Relaxed structures from a DFT study of a regular O atom near the interface of amorphous Al2O3 on amorphous InGaZn4O7

They can include metastable forms and reference structures, such as a clean host or a free molecule. Learned potentials proposed many of the starting structures, and made any amorphous part.

A reaction's end (Al52Ga11HIn11O155Zn44, charge +1), relaxed in r2SCAN:
274
Lattice="11 0 0 0 11 0 0 0 25.5228" pbc="T T T"
Al 3.622 1.35 0.052
Zn 3.574 4.428 0.057
O 8.521 7.696 0.149
Zn 0.531 1.274 0.213
O 5.591 4.02 0.193
Zn 5.027 8.67 0.34
Al 10.765 4.533 0.395
Zn 2.195 6.996 0.414
Ga 6.652 0.5 0.489
Zn 10.47 7.913 0.45
O 7.056 9.746 0.553
In 7.346 5.825 0.709
O 3.164 8.856 0.793
O 2.954 5.607 1.442
O 5.889 7.269 1.404
Zn 8.632 2.099 1.63
O 3.978 1.87 1.705
O 10.455 1.492 1.872
O 7.807 3.853 2.05
O 6.859 1.291 2.139
O 0.857 7.587 2.097
In 7.726 8.441 2.104
O 10.87 4.447 2.163
In 5.721 3.165 2.303
Zn 4.415 6.521 2.413
O 8.39 6.474 2.506
Zn 1.352 5.697 2.633
Zn 2.387 8.904 2.656
Zn 10.775 10.815 2.833
O 9.552 9.298 2.935
O 1.704 10.678 2.996
Ga 3.067 0.949 3.063
Zn 0.346 2.738 3.209
O 4.884 4.871 3.309
In 8.925 4.79 3.627
Zn 10.573 7.734 3.625
O 6.959 9.569 3.646
O 3.785 7.907 3.653
O 2.182 2.431 3.808
O 4.404 10.975 3.842
Zn 6.298 0.599 3.893
O 5.518 2.512 4.386
O 1.973 5.463 4.469
Zn 5.287 8.924 4.465
Ga 8.64 9.995 4.591
O 10.197 3.338 4.714
In 3.438 3.836 4.692
O 10.279 0.133 4.787
Zn 5.759 5.737 4.825
O 9.972 6.274 4.934
O 0.947 8.373 4.923
Zn 2.624 7.298 5.126
O 7.583 5.007 5.294
O 7.683 0.421 5.359
Zn 0.966 10.306 5.37
O 6.354 7.374 5.571
Zn 4.299 0.495 5.725
In 0.379 4.812 5.744
O 8.953 8.596 5.737
Zn 9.441 1.564 5.917
Ga 8.129 6.851 5.904
O 4.668 4.662 6.099
O 2.453 0.236 6.209
In 6.465 3.232 6.197
O 5.102 9.753 6.211
O 1.86 3.586 6.652
In 10.729 7.93 6.678
O 3.287 7.74 6.868
Zn 6.667 10.805 6.933
O 5.409 1.455 7.036
Zn 1.56 1.663 7.045
O 8.212 2.452 7.149
Zn 5.388 8.163 7.273
O 0.593 6.143 7.42
O 0.755 9.536 7.441
Zn 2.835 9.597 7.447
O 10.731 1.495 7.574
O 8.806 6.919 7.711
Zn 4.699 5.117 7.985
O 6.259 4.028 8.219
Zn 2.369 6.781 8.235
O 6.784 9.594 8.431
Zn 9.726 2.872 8.537
Ga 1.996 3.845 8.52
O 5.622 6.749 8.543
Zn 4.262 1.195 8.584
Zn 0.061 10.874 8.653
Zn 7.02 2.345 8.8
O 2.588 2.129 8.889
Zn 7.303 5.613 8.88
O 3.875 10.309 8.932
Zn 10.261 5.716 8.956
O 3.134 5.131 9.133
In 8.38 8.507 9.196
O 8.805 4.473 9.33
O 0.413 4.01 9.409
O 9.541 10.156 9.696
O 2.337 7.764 9.83
O 5.715 1.392 9.936
O 8.591 2.048 10.071
Zn 5.712 10.225 10.074
O 10.424 7.171 10.227
O 1.183 10.986 10.256
O 7.54 7.06 10.427
Zn 5.534 7.279 10.401
In 2.859 9.619 10.7
Ga 8.575 0.381 10.826
In 2.162 1.712 10.982
Ga 1.069 7.284 11.041
Ga 8.441 3.684 11.104
Zn 3.472 5.118 11.229
O 4.774 8.841 11.245
O 6.617 3.918 11.325
O 7.206 10.333 11.327
Ga 5.426 2.485 11.38
Zn 0.427 4.406 11.374
Zn 10.807 10.012 11.421
O 3.722 3.198 11.516
Zn 8.986 6.949 11.747
O 3.5 0.325 11.811
O 9.623 4.951 11.826
O 4.945 6.144 11.944
O 1.704 5.791 12.027
O 1.2 8.822 12.041
O 9.778 0.431 12.203
O 0.733 2.672 12.156
O 9.411 8.649 12.644
Zn 6.48 5.309 12.758
O 8.457 2.654 12.868
Zn 4.743 7.847 12.982
Zn 7.755 9.585 13.02
O 5.649 1.63 13.113
Ga 10.189 2.001 13.135
Al 4.134 0.543 13.412
O 8.01 6.235 13.599
Zn 0.019 8.591 13.689
Zn 9.676 5.286 13.784
O 3.014 7.541 13.868
Zn 4.308 3.282 14.029
Al 2.005 6.085 14.012
Ga 7.114 2.433 14.099
Zn 1.581 2.692 14.14
O 6.348 8.325 14.097
O 2.717 4.441 14.214
O 0.222 6.672 14.218
O 3.207 1.676 14.287
O 6.181 4.081 14.316
O 4.232 9.989 14.322
O 0.218 1.253 14.411
O 10.517 3.723 14.379
O 7.214 10.644 14.592
O 1.241 9.627 14.835
Al 2.864 8.927 14.933
Al 7.581 7.316 14.957
Al 5.791 9.766 15.236
Al 0.373 0.004 15.551
O 7.799 1.9 15.748
O 9.052 7.827 15.833
O 9.715 10.428 15.945
Al 8.133 0.193 15.961
Al 5.888 4.779 16.038
O 4.348 5.709 15.995
O 1.825 6.025 15.984
Al 0.181 6.717 16.046
O 4.58 3.261 16.137
Al 10.744 3.77 16.099
Al 2.961 4.445 16.13
O 6.84 6.371 16.226
O 1.483 3.268 16.252
O 5.318 0.171 16.536
O 10.092 5.418 16.564
O 3.189 8.424 16.584
O 6.363 8.909 16.688
O 7.379 4.152 16.969
Al 9.732 8.974 16.959
O 0.901 0.535 17.064
Al 4.821 1.794 17.081
O 0.33 8.195 17.069
O 9.844 2.856 17.238
Al 3.496 6.508 17.386
Al 1.599 2.008 17.523
Al 7.947 2.533 17.515
Al 8.515 5.396 17.492
O 7.73 0.035 17.713
Al 6.405 7.473 17.783
Al 1.923 8.664 17.82
O 3.272 1.553 17.93
O 3.064 4.737 17.919
Al 6.07 10.258 17.954
O 6.148 2.334 18.193
O 5.01 6.573 18.424
O 7.771 6.625 18.553
O 2.417 7.209 18.625
O 9.477 9.45 18.659
O 2.212 10.043 18.84
O 1.077 2.946 18.93
O 8.766 1.918 19.103
Al 10.177 3.091 19.091
O 9.158 4.596 19.062
O 5.973 8.839 19.07
Al 8.93 0.155 19.229
Al 3.312 0.36 19.238
O 5.071 0.141 19.305
Al 2.497 4.188 19.464
Al 5.728 3.105 19.703
O 6.438 4.701 20.037
Al 10.006 8.518 20.046
O 3.928 3.108 20.102
O 1.132 5.299 20.07
Al 8.172 5.652 20.102
Al 5.175 5.941 20.064
O 0.728 8.418 20.159
O 10.675 0.264 20.267
Al 2.019 6.97 20.332
O 9.343 7.005 20.447
Al 1.182 10.151 20.421
O 3.56 5.585 20.642
Al 5.025 8.659 20.558
O 7.749 10.819 20.558
Al 6.09 0.348 20.812
O 2.449 0.427 20.796
O 10.5 3.049 20.956
O 3.302 8.343 20.992
O 5.899 2.067 21.138
O 5.835 7.169 21.18
Al 0.573 4.363 21.419
O 9.518 9.196 21.636
Al 10.74 1.437 21.667
O 5.3 10.004 21.653
Al 4.253 2.624 21.836
O 8.325 5.576 21.978
O 2.178 3.764 22.061
O 1.822 6.639 22.15
Al 9.017 7.329 22.161
Al 8.393 10.481 22.226
O 0.949 10.07 22.375
O 9.233 1.133 22.534
Al 3.267 5.34 22.508
Al 2.347 0.315 22.587
O 3.956 1.151 22.784
O 4.707 4.082 22.811
Al 2.963 8.066 22.762
O 1.068 1.62 22.939
O 6.841 0.316 23.043
O 10.752 4.822 22.951
O 7.618 7.975 22.971
Al 5.965 7.242 23.058
Al 8.964 4.55 23.183
O 4.205 6.822 23.178
O 10.416 7.496 23.271
O 7.565 3.382 23.384
Al 10.61 9.313 23.373
Al 5.069 10.574 23.379
O 3.254 9.835 23.497
Al 7.901 1.645 23.563
Al 0.8 6.364 23.665
Al 1.675 3.241 23.786
O 8.967 9.95 23.898
Al 6.034 4.246 23.966
O 2.245 5.088 24.105
O 5.747 8.873 24.089
O 6.577 5.895 24.171
O 1.913 7.855 24.247
Al 7.699 8.883 24.546
O 3.076 2.765 24.772
Al 2.102 9.575 25.014
O 5.046 0.407 25.093
O 0.416 3.122 25.122
O 9.056 4.544 25.122
O 0.278 9.544 25.104
O 8.011 1.578 25.308
H 8.586 3.708 25.312
O 0.239 6.125 25.413
O 2.175 0.334 25.472

A reaction's end (Al52Ga11HIn11O155Zn44, charge +1), relaxed in r2SCAN:
274
Lattice="11 0 0 0 11 0 0 0 25.5228" pbc="T T T"
Al 3.58 1.348 0.043
Zn 0.533 1.319 0.144
Zn 3.575 4.41 0.055
O 5.589 3.954 0.208
O 8.57 7.818 0.162
Zn 2.258 6.955 0.346
Zn 5.018 8.716 0.318
Al 10.641 4.594 0.369
Ga 6.568 0.467 0.477
In 7.404 6.022 0.458
Zn 10.533 7.939 0.462
O 6.979 9.718 0.569
O 3.156 8.851 0.771
H 8.236 3.952 1.277
O 5.888 7.294 1.336
O 2.987 5.605 1.442
Zn 8.692 1.756 1.585
O 3.973 1.831 1.7
O 10.54 1.422 1.875
O 6.828 1.23 2.131
O 7.992 3.571 2.144
O 0.883 7.602 2.123
In 7.724 8.409 2.124
O 10.84 4.471 2.159
In 5.699 3.11 2.267
O 8.251 6.339 2.415
Zn 4.477 6.497 2.38
Zn 1.362 5.695 2.588
Zn 2.442 8.87 2.637
Zn 10.834 10.754 2.835
O 9.568 9.261 2.944
Ga 3.082 0.927 3.081
O 1.749 10.626 3.069
Zn 0.361 2.746 3.179
O 4.933 4.842 3.276
In 9.015 4.819 3.634
O 3.838 7.876 3.644
Zn 10.658 7.763 3.663
O 6.992 9.546 3.664
O 2.203 2.427 3.797
Zn 6.32 0.587 3.917
O 4.43 10.971 3.861
O 5.584 2.507 4.36
O 1.998 5.463 4.442
Zn 5.315 8.903 4.474
Ga 8.672 9.983 4.602
O 10.249 3.34 4.719
In 3.458 3.842 4.671
O 10.308 0.115 4.782
Zn 5.814 5.715 4.786
O 10.007 6.292 4.907
O 0.993 8.368 4.976
Zn 2.67 7.287 5.12
O 7.636 4.998 5.273
O 7.716 0.412 5.363
Zn 1.017 10.311 5.354
O 6.38 7.349 5.569
Zn 4.322 0.469 5.747
In 0.424 4.819 5.741
O 8.98 8.592 5.757
Zn 9.477 1.559 5.915
Ga 8.153 6.848 5.917
O 4.704 4.658 6.068
O 2.478 0.236 6.229
In 6.499 3.225 6.183
O 5.151 9.742 6.213
O 1.898 3.592 6.655
In 10.754 7.945 6.713
O 3.314 7.742 6.87
Zn 6.704 10.801 6.944
O 5.436 1.451 7.034
Zn 1.586 1.671 7.051
O 8.236 2.444 7.144
Zn 5.411 8.157 7.279
O 0.613 6.143 7.418
O 0.775 9.549 7.47
Zn 2.833 9.587 7.473
O 10.755 1.506 7.574
O 8.829 6.91 7.718
Zn 4.718 5.112 7.959
O 6.28 4.028 8.199
Zn 2.398 6.777 8.234
O 6.809 9.587 8.439
Zn 9.738 2.874 8.537
Ga 2.017 3.848 8.526
O 5.635 6.741 8.544
Zn 4.279 1.198 8.584
Zn 0.072 10.892 8.665
Zn 7.032 2.347 8.796
O 2.605 2.132 8.896
Zn 7.313 5.61 8.887
O 3.892 10.31 8.935
Zn 10.273 5.714 8.956
O 3.162 5.134 9.126
In 8.405 8.503 9.217
O 8.817 4.471 9.332
O 0.431 4.018 9.409
O 9.553 10.167 9.701
O 2.33 7.778 9.818
O 5.727 1.399 9.936
O 8.598 2.051 10.071
Zn 5.721 10.222 10.074
O 10.419 7.182 10.217
O 1.195 10.998 10.267
O 7.545 7.056 10.431
Zn 5.54 7.276 10.403
In 2.867 9.624 10.705
Ga 8.577 0.385 10.83
In 2.172 1.721 10.994
Ga 1.065 7.294 11.033
Ga 8.445 3.687 11.107
Zn 3.474 5.125 11.234
O 4.777 8.838 11.244
O 6.62 3.926 11.319
O 7.211 10.332 11.328
Ga 5.432 2.49 11.381
Zn 0.431 4.412 11.378
Zn 10.816 10.03 11.431
O 3.728 3.206 11.514
O 3.515 0.33 11.809
O 9.626 4.957 11.828
Zn 8.986 6.949 11.758
O 4.946 6.148 11.947
O 1.704 5.802 12.019
O 1.202 8.828 12.039
O 9.777 0.44 12.209
O 0.733 2.678 12.16
O 9.411 8.655 12.639
Zn 6.478 5.311 12.762
O 8.453 2.662 12.868
Zn 4.741 7.85 12.986
Zn 7.755 9.587 13.025
O 5.652 1.637 13.112
Ga 10.186 2.01 13.142
Al 4.14 0.548 13.414
O 8.005 6.239 13.602
Zn 0.017 8.593 13.688
Zn 9.669 5.288 13.789
O 3.009 7.546 13.869
Zn 4.304 3.29 14.035
Al 1.998 6.092 14.017
Ga 7.111 2.442 14.103
Zn 1.577 2.694 14.149
O 6.347 8.33 14.096
O 2.711 4.447 14.212
O 0.212 6.675 14.213
O 3.205 1.681 14.278
O 6.176 4.088 14.32
O 4.229 9.992 14.322
O 0.215 1.254 14.412
O 10.505 3.724 14.385
O 7.209 10.652 14.59
O 1.236 9.63 14.832
Al 2.859 8.932 14.935
Al 7.573 7.318 14.964
Al 5.79 9.771 15.237
Al 0.362 0.003 15.551
O 7.792 1.909 15.75
O 9.05 7.826 15.831
O 9.704 10.429 15.945
Al 8.124 0.201 15.961
Al 5.879 4.788 16.046
O 4.335 5.713 15.998
O 1.81 6.03 15.979
Al 0.164 6.724 16.045
O 4.571 3.266 16.139
Al 10.733 3.777 16.106
Al 2.95 4.452 16.131
O 1.475 3.271 16.246
O 6.822 6.381 16.231
O 5.312 0.178 16.532
O 10.082 5.424 16.576
O 3.179 8.429 16.587
O 6.366 8.915 16.687
O 7.371 4.161 16.977
Al 9.718 8.976 16.963
O 0.887 0.536 17.063
Al 4.811 1.799 17.085
O 0.318 8.204 17.064
O 9.833 2.863 17.242
Al 3.485 6.513 17.39
Al 1.587 2.01 17.516
Al 7.935 2.538 17.522
Al 8.511 5.393 17.521
O 7.719 0.047 17.71
Al 6.4 7.476 17.789
Al 1.908 8.668 17.819
O 3.258 1.554 17.924
O 3.046 4.744 17.919
Al 6.059 10.266 17.952
O 6.132 2.347 18.199
O 4.997 6.578 18.428
O 7.755 6.617 18.573
O 2.395 7.211 18.623
O 9.45 9.441 18.663
O 2.191 10.046 18.842
O 1.066 2.951 18.917
O 8.754 1.923 19.104
Al 10.17 3.091 19.098
O 9.145 4.591 19.081
O 5.954 8.847 19.061
Al 8.918 0.16 19.226
Al 3.291 0.366 19.238
O 5.052 0.15 19.297
Al 2.466 4.192 19.46
Al 5.701 3.116 19.708
O 3.897 3.122 20.098
O 6.419 4.707 20.063
O 1.107 5.301 20.075
Al 8.158 5.624 20.146
Al 5.159 5.952 20.069
Al 9.965 8.506 20.057
O 0.692 8.418 20.154
O 10.644 0.268 20.265
Al 1.989 6.972 20.328
Al 1.15 10.154 20.413
O 9.309 6.992 20.476
Al 4.992 8.674 20.539
O 7.726 10.828 20.543
O 3.544 5.598 20.647
O 2.412 0.444 20.789
Al 6.071 0.365 20.811
O 10.508 3.05 20.947
O 3.268 8.356 20.974
O 5.859 2.079 21.138
O 5.819 7.195 21.172
Al 0.541 4.38 21.438
O 9.479 9.193 21.641
O 5.26 10.019 21.631
Al 10.718 1.448 21.668
Al 4.208 2.638 21.834
O 8.357 5.536 22.042
O 2.154 3.777 22.074
O 1.789 6.646 22.145
Al 8.998 7.294 22.195
Al 8.379 10.511 22.204
O 0.915 10.081 22.361
O 9.209 1.149 22.525
Al 3.251 5.353 22.51
Al 2.311 0.331 22.581
Al 2.924 8.087 22.74
O 3.917 1.166 22.783
O 4.671 4.074 22.829
O 6.811 0.331 23.012
O 1.032 1.629 22.963
O 10.759 4.807 23.005
Al 5.921 7.269 23.035
O 7.609 7.929 23.031
O 4.167 6.856 23.157
O 10.401 7.503 23.286
Al 5.031 10.591 23.349
O 7.535 3.363 23.424
Al 8.933 4.565 23.361
Al 10.578 9.322 23.363
O 3.218 9.853 23.479
Al 7.888 1.642 23.582
Al 0.783 6.373 23.673
Al 1.615 3.289 23.798
O 8.941 9.982 23.88
Al 6.015 4.196 23.975
O 2.255 5.116 24.116
O 6.458 5.882 24.111
O 5.723 8.908 24.051
O 1.893 7.876 24.231
Al 7.676 8.941 24.536
O 2.999 2.767 24.799
Al 2.081 9.579 25.003
O 4.991 0.405 25.066
O 0.349 3.17 25.129
O 0.259 9.567 25.088
O 8.982 4.729 25.196
O 7.984 1.443 25.312
O 0.297 6.159 25.448
O 2.152 0.323 25.495

A reaction's end (Al52Ga11HIn11O155Zn44, charge +1), relaxed in HSE06:
274
Lattice="11 0 0 0 11 0 0 0 25.5228" pbc="T T T"
Al 3.629 1.346 0.023
Zn 3.587 4.429 0.042
O 8.524 7.704 0.144
Zn 0.544 1.285 0.203
O 5.608 4.028 0.184
Zn 5.036 8.674 0.321
Al 10.782 4.54 0.37
Zn 2.19 7.009 0.399
Zn 10.477 7.916 0.42
Ga 6.659 0.498 0.47
O 7.059 9.745 0.537
In 7.351 5.841 0.694
O 3.167 8.859 0.763
O 2.965 5.621 1.418
O 5.895 7.274 1.387
Zn 8.637 2.099 1.61
O 3.992 1.867 1.676
O 10.466 1.494 1.862
O 7.825 3.855 2.046
O 6.861 1.291 2.115
O 10.893 4.457 2.131
O 0.863 7.59 2.09
In 7.732 8.444 2.086
In 5.747 3.168 2.284
Zn 4.418 6.53 2.398
O 8.367 6.472 2.492
Zn 1.367 5.702 2.614
Zn 2.395 8.921 2.625
Zn 10.787 10.824 2.841
O 9.548 9.306 2.924
O 1.72 10.7 2.937
Ga 3.075 0.965 3.037
Zn 0.351 2.759 3.188
O 4.889 4.872 3.284
In 8.925 4.804 3.619
Zn 10.579 7.751 3.617
O 3.782 7.917 3.64
O 6.96 9.564 3.619
O 2.205 2.452 3.786
O 4.401 0.016 3.852
Zn 6.296 0.621 3.886
O 5.577 2.543 4.358
O 1.982 5.465 4.46
Zn 5.302 8.915 4.455
In 3.452 3.858 4.644
Ga 8.627 9.984 4.573
O 10.205 3.365 4.688
O 10.262 0.124 4.784
Zn 5.773 5.704 4.82
O 9.989 6.27 4.912
O 0.934 8.379 4.933
Zn 2.618 7.322 5.115
O 7.598 5.018 5.292
O 7.676 0.398 5.355
Zn 0.91 10.293 5.434
O 6.332 7.359 5.562
Zn 4.243 0.446 5.741
In 0.388 4.816 5.722
O 8.946 8.573 5.701
Zn 9.414 1.537 5.933
Ga 8.105 6.851 5.894
O 4.658 4.637 6.08
O 2.405 0.219 6.248
In 6.448 3.211 6.199
O 5.102 9.737 6.198
O 1.819 3.592 6.674
In 10.702 7.897 6.658
O 3.252 7.742 6.878
Zn 6.632 10.811 6.926
O 5.365 1.451 7.015
Zn 1.539 1.678 7.066
O 8.182 2.437 7.15
Zn 5.345 8.146 7.26
O 0.561 6.133 7.412
O 0.693 9.502 7.453
Zn 2.774 9.583 7.493
O 10.706 1.475 7.586
O 8.783 6.941 7.701
Zn 4.69 5.119 7.971
O 6.253 4.036 8.197
Zn 2.333 6.776 8.245
O 6.767 9.624 8.445
Ga 1.975 3.847 8.534
O 5.616 6.749 8.543
Zn 4.245 1.194 8.589
Zn 9.706 2.856 8.55
Zn 0.033 10.854 8.67
Zn 7.005 2.371 8.822
O 2.566 2.134 8.905
Zn 7.301 5.617 8.867
O 3.846 10.312 8.942
Zn 10.256 5.708 8.979
O 3.124 5.131 9.119
In 8.339 8.517 9.168
O 8.79 4.468 9.339
O 0.402 4.011 9.429
O 9.51 10.136 9.707
O 2.324 7.776 9.834
O 5.694 1.405 9.94
O 8.574 2.046 10.085
Zn 5.704 10.24 10.096
O 10.447 7.14 10.261
O 1.177 10.974 10.261
O 7.546 7.081 10.415
Zn 5.535 7.276 10.407
In 2.852 9.619 10.711
Ga 8.57 0.379 10.837
In 2.151 1.697 10.99
Ga 8.433 3.679 11.12
Ga 1.086 7.276 11.063
Zn 3.476 5.106 11.249
O 4.763 8.839 11.243
Ga 5.411 2.475 11.4
O 6.613 3.897 11.352
Zn 0.419 4.402 11.4
Zn 10.792 9.986 11.42
O 7.189 10.37 11.361
O 3.71 3.185 11.504
Zn 8.988 6.958 11.742
O 3.485 0.321 11.827
O 9.608 4.939 11.844
O 1.712 5.784 12.045
O 4.951 6.145 11.951
O 1.204 8.819 12.052
O 9.791 0.433 12.188
O 0.735 2.659 12.163
O 9.417 8.654 12.654
Zn 6.476 5.298 12.781
O 8.463 2.642 12.891
Zn 4.738 7.853 12.986
Zn 7.758 9.589 13.031
O 5.635 1.633 13.133
Ga 10.193 1.985 13.137
Al 4.121 0.543 13.425
O 8.005 6.242 13.611
Zn 0.029 8.585 13.705
Zn 9.673 5.29 13.801
O 3.014 7.545 13.887
Al 2.015 6.085 14.039
Ga 7.116 2.424 14.116
Zn 4.309 3.265 14.079
O 6.348 8.333 14.103
Zn 1.571 2.696 14.157
O 2.726 4.442 14.235
O 0.234 6.673 14.241
O 3.194 1.673 14.293
O 6.184 4.069 14.338
O 4.23 9.994 14.339
O 0.203 1.255 14.431
O 10.535 3.734 14.393
O 7.218 10.646 14.611
O 1.243 9.636 14.855
Al 7.572 7.321 14.97
Al 2.861 8.931 14.952
Al 5.794 9.77 15.245
Al 0.373 0.012 15.57
O 7.8 1.894 15.768
O 9.036 7.837 15.847
Al 8.13 0.188 15.983
O 4.349 5.699 16.009
O 1.835 6.024 16.002
O 9.717 10.432 15.963
Al 10.755 3.78 16.109
Al 2.966 4.444 16.148
Al 5.891 4.778 16.053
Al 0.197 6.713 16.064
O 4.587 3.254 16.163
O 6.827 6.373 16.23
O 1.49 3.273 16.268
O 5.327 0.174 16.549
O 10.097 5.426 16.574
O 3.182 8.419 16.597
O 6.352 8.905 16.693
O 7.386 4.158 16.974
Al 9.731 8.973 16.965
O 0.903 0.552 17.075
Al 4.834 1.79 17.108
O 0.327 8.192 17.076
O 9.848 2.88 17.247
Al 3.496 6.506 17.393
Al 1.608 2.016 17.537
Al 7.958 2.544 17.521
Al 8.527 5.388 17.506
O 7.732 0.017 17.727
Al 6.407 7.468 17.783
Al 1.919 8.657 17.831
O 3.278 1.55 17.943
O 3.072 4.737 17.932
Al 6.075 10.25 17.958
O 6.162 2.34 18.207
O 5.009 6.58 18.43
O 7.771 6.616 18.551
O 2.413 7.203 18.628
O 9.49 9.451 18.664
O 2.21 10.04 18.841
O 1.084 2.952 18.94
O 8.784 1.91 19.091
Al 10.184 3.092 19.094
O 9.159 4.594 19.074
O 5.984 8.835 19.072
Al 8.936 0.15 19.229
Al 3.317 0.348 19.239
O 5.075 0.136 19.304
Al 2.509 4.192 19.476
Al 5.734 3.11 19.713
O 6.44 4.705 20.042
Al 10.015 8.523 20.049
O 3.94 3.114 20.107
O 1.142 5.297 20.076
Al 8.172 5.657 20.103
Al 5.18 5.944 20.064
O 0.736 8.419 20.162
O 10.68 0.26 20.268
Al 2.03 6.965 20.333
O 9.335 7.017 20.442
Al 1.185 10.152 20.422
O 3.569 5.584 20.642
Al 5.038 8.657 20.555
O 7.758 10.823 20.559
Al 6.098 0.349 20.808
O 2.454 0.421 20.792
O 10.506 3.044 20.956
O 3.317 8.335 20.985
O 5.902 2.066 21.139
O 5.844 7.169 21.178
Al 0.586 4.352 21.415
O 9.527 9.198 21.637
O 5.31 10.005 21.644
Al 10.75 1.432 21.663
Al 4.258 2.626 21.837
O 8.341 5.578 21.973
O 2.193 3.762 22.051
O 1.837 6.638 22.141
Al 9.024 7.33 22.156
Al 8.404 10.486 22.222
O 0.951 10.081 22.371
O 9.244 1.133 22.533
Al 3.275 5.338 22.502
Al 2.352 0.318 22.582
Al 2.981 8.06 22.75
O 3.959 1.151 22.78
O 4.717 4.079 22.813
O 1.078 1.627 22.924
O 10.764 4.82 22.941
O 6.851 0.318 23.031
O 7.628 7.969 22.969
Al 5.976 7.241 23.05
Al 8.98 4.552 23.172
O 4.218 6.817 23.172
O 10.426 7.494 23.256
O 7.582 3.386 23.381
Al 10.616 9.31 23.358
Al 5.075 10.572 23.365
Al 7.908 1.646 23.55
O 3.264 9.831 23.475
Al 0.814 6.364 23.647
Al 1.685 3.245 23.773
O 8.974 9.948 23.89
Al 6.05 4.249 23.96
O 2.252 5.088 24.091
O 5.757 8.873 24.071
O 6.588 5.896 24.166
O 1.923 7.857 24.222
Al 7.704 8.884 24.534
O 3.079 2.768 24.764
Al 2.107 9.576 24.982
O 5.054 0.403 25.076
O 0.426 3.128 25.103
O 9.07 4.554 25.105
O 0.288 9.537 25.082
O 8.012 1.575 25.292
H 8.598 3.724 25.292
O 2.181 0.337 25.428
O 0.253 6.132 25.393
